Relaxed structures from a DFT study of these cases:
- interstitial Si in CoSi2 (Fm-3m)
- Co on Si's site in CoSi2 (Fm-3m)
- Si vacancy in CoSi2 (Fm-3m)
- Co vacancy in CoSi2 (Fm-3m)
- Si on Co's site in CoSi2 (Fm-3m)
- Si on Co's site paired with interstitial Co in CoSi2 (Fm-3m)

They can include metastable forms and reference structures, such as a clean host or a free molecule. Learned potentials proposed many of the starting structures, and made any amorphous part.

A periodic cell (Co33Si63, net moment 2.2 μB), relaxed in r2SCAN:
96
Lattice="0 10.6311 0 0 0 10.6311 10.6311 0 0" pbc="T T T"
Co 5.335 0.02 0.019
Co 7.952 2.638 0.019
Co 10.626 5.311 -0.001
Co 2.661 7.978 -0.001
Si 1.328 1.329 1.328
Si 3.965 1.329 1.328
Co 6.644 1.329 1.328
Si 9.322 1.329 1.328
Si 1.328 3.989 1.328
Si 3.982 3.99 1.327
Si 6.644 4.008 1.328
Si 9.306 3.99 1.329
Si 1.328 6.644 1.328
Si 3.984 6.644 1.328
Si 6.644 6.644 1.328
Si 9.304 6.644 1.328
Si 1.328 9.3 1.328
Si 3.982 9.298 1.328
Si 6.644 9.282 1.328
Si 9.306 9.298 1.327
Co 7.953 0.02 2.637
Co 5.335 2.638 2.637
Co 0.002 2.66 2.659
Co 2.662 5.311 2.657
Co 7.975 5.317 2.659
Co 5.313 7.971 2.659
Co 10.626 7.977 2.657
Co 2.655 10.629 2.659
Si 1.329 1.329 3.988
Si 3.982 1.328 3.99
Si 6.644 1.329 4.006
Si 9.306 1.329 3.99
Si 1.332 3.987 3.986
Si 4.002 3.971 3.971
Si 6.645 3.99 3.99
Si 9.305 3.99 3.989
Si 1.329 6.644 3.981
Si 3.986 6.641 3.986
Si 6.644 6.644 3.988
Si 9.302 6.648 3.986
Si 1.325 9.302 3.986
Si 3.983 9.299 3.989
Si 6.644 9.298 3.989
Si 9.287 9.317 3.97
Co 10.626 0 5.31
Co 2.662 2.657 5.31
Co 7.975 2.66 5.317
Co 0.002 5.318 5.317
Co 5.315 5.311 5.31
Co 2.655 7.971 5.317
Co 7.973 7.977 5.311
Co 5.313 10.628 5.316
Si 1.328 1.329 6.644
Si 3.984 1.329 6.643
Si 6.644 1.329 6.644
Si 9.304 1.329 6.644
Si 1.328 3.981 6.644
Si 3.985 3.987 6.64
Si 6.644 3.989 6.644
Si 9.302 3.987 6.647
Si 1.328 6.644 6.644
Si 3.991 6.644 6.644
Si 6.644 6.644 6.644
Si 9.296 6.644 6.644
Si 1.328 9.307 6.644
Si 3.986 9.302 6.647
Si 6.644 9.3 6.644
Si 9.302 9.302 6.64
Co 2.662 0 7.977
Co 5.312 2.66 7.97
Co 10.626 2.658 7.977
Co 2.655 5.318 7.97
Co 7.973 5.311 7.977
Co 0.002 7.971 7.97
Co 5.315 7.977 7.977
Co 7.975 10.629 7.97
Si 1.328 1.329 9.299
Si 3.982 1.329 9.297
Si 6.644 1.329 9.281
Si 9.306 1.328 9.297
Si 1.325 3.987 9.301
Si 3.983 3.99 9.298
Si 6.643 3.99 9.298
Si 9.286 3.971 9.317
Si 1.328 6.644 9.306
Si 3.985 6.648 9.301
Si 6.644 6.644 9.299
Si 9.302 6.641 9.301
Si 1.332 9.302 9.301
Si 4.001 9.317 9.316
Si 6.644 9.298 9.297
Si 9.305 9.299 9.298
Co 2.655 2.66 10.628
Co 5.312 5.318 10.628
Co 7.975 7.971 10.628
Co 0.002 10.629 10.628

A periodic cell (Co31Si65), relaxed in r2SCAN:
96
Lattice="0 10.6311 0 0 0 10.6311 10.6311 0 0" pbc="T T T"
Co 0 0 0
Si 5.316 0 0
Co 2.666 2.65 0
Co 7.965 2.65 0
Co 0 5.315 0
Co 5.316 5.316 0
Co 2.666 7.981 0
Co 7.965 7.981 0
Si 1.308 1.332 1.332
Si 9.323 1.332 1.332
Si 1.328 3.987 1.328
Si 3.984 4.007 1.332
Si 6.647 4.007 1.332
Si 9.303 3.987 1.328
Si 1.328 6.643 1.328
Si 3.984 6.624 1.332
Si 6.647 6.624 1.332
Si 9.303 6.643 1.328
Si 1.308 9.299 1.332
Si 9.323 9.299 1.332
Si 3.902 1.413 1.413
Si 6.729 1.413 1.413
Si 3.902 9.218 1.413
Si 6.729 9.218 1.413
Co 2.666 0 2.65
Co 7.965 0 2.65
Co 5.316 2.65 2.65
Co 5.315 7.982 2.65
Co 0 2.66 2.66
Co 2.656 5.315 2.66
Co 7.976 5.315 2.66
Co 0 7.971 2.66
Si 1.328 1.328 3.988
Si 3.984 1.331 4.007
Si 6.647 1.332 4.007
Si 9.303 1.328 3.988
Si 1.329 3.987 3.987
Si 3.987 3.987 3.987
Si 6.644 3.987 3.987
Si 9.303 3.987 3.987
Si 1.329 6.644 3.987
Si 3.987 6.644 3.987
Si 6.644 6.644 3.987
Si 9.303 6.644 3.987
Si 1.328 9.303 3.987
Si 3.984 9.3 4.007
Si 6.647 9.299 4.007
Si 9.303 9.303 3.988
Co 0 0 5.316
Co 5.316 0 5.316
Co 2.656 2.66 5.316
Co 7.976 2.66 5.316
Co 0 5.315 5.316
Co 5.316 5.316 5.316
Co 2.656 7.971 5.316
Co 7.976 7.971 5.316
Si 1.328 1.328 6.644
Si 3.984 1.332 6.624
Si 6.648 1.331 6.624
Si 9.303 1.328 6.644
Si 1.329 3.987 6.644
Si 3.988 3.987 6.644
Si 6.644 3.987 6.644
Si 9.303 3.987 6.644
Si 1.329 6.644 6.644
Si 3.987 6.643 6.644
Si 6.644 6.643 6.644
Si 9.303 6.644 6.644
Si 1.328 9.303 6.644
Si 3.984 9.299 6.624
Si 6.647 9.299 6.624
Si 9.303 9.303 6.644
Co 2.666 0 7.981
Co 7.965 0 7.981
Co 5.316 2.65 7.981
Co 0 2.66 7.971
Co 2.656 5.315 7.971
Co 7.976 5.315 7.971
Co 0 7.971 7.971
Co 5.316 7.981 7.981
Si 3.903 1.413 9.218
Si 6.729 1.413 9.218
Si 3.903 9.218 9.218
Si 6.729 9.218 9.218
Si 1.308 1.331 9.299
Si 9.323 1.332 9.3
Si 1.328 3.987 9.303
Si 3.984 4.007 9.299
Si 6.647 4.007 9.299
Si 9.303 3.987 9.303
Si 1.328 6.643 9.303
Si 3.984 6.624 9.299
Si 6.647 6.624 9.3
Si 9.303 6.643 9.303
Si 1.308 9.299 9.3
Si 9.323 9.299 9.3
